Relaxed crystal structures

Pd4Hg (I4/m), relaxed in r2SCAN:
{"group": "I4/m", "cell": {"a": 6.304, "c": 3.996}, "sites": [["Hg", "2a", 0, 0, 0], ["Pd", "8h", 0.1971, 0.4004, 0]]}

Pd4In (I4/m), relaxed in r2SCAN:
{"group": "I4/m", "cell": {"a": 6.251, "c": 4.029}, "sites": [["In", "2a", 0, 0, 0], ["Pd", "8h", 0.1987, 0.4016, 0]]}

Pd4Tl (I4/m), relaxed in r2SCAN:
{"group": "I4/m", "cell": {"a": 6.308, "c": 4.064}, "sites": [["Tl", "2a", 0, 0, 0], ["Pd", "8h", 0.1972, 0.4027, 0]]}

Pd4Zn (I4/m), relaxed in r2SCAN:
{"group": "I4/m", "cell": {"a": 6.111, "c": 3.911}, "sites": [["Zn", "2a", 0, 0, 0], ["Pd", "8h", 0.2013, 0.3959, 0]]}

Pd4Bi (I4/m), relaxed in r2SCAN:
{"group": "I4/m", "cell": {"a": 6.319, "c": 4.194}, "sites": [["Bi", "2a", 0, 0, 0], ["Pd", "8h", 0.1951, 0.4016, 0]]}
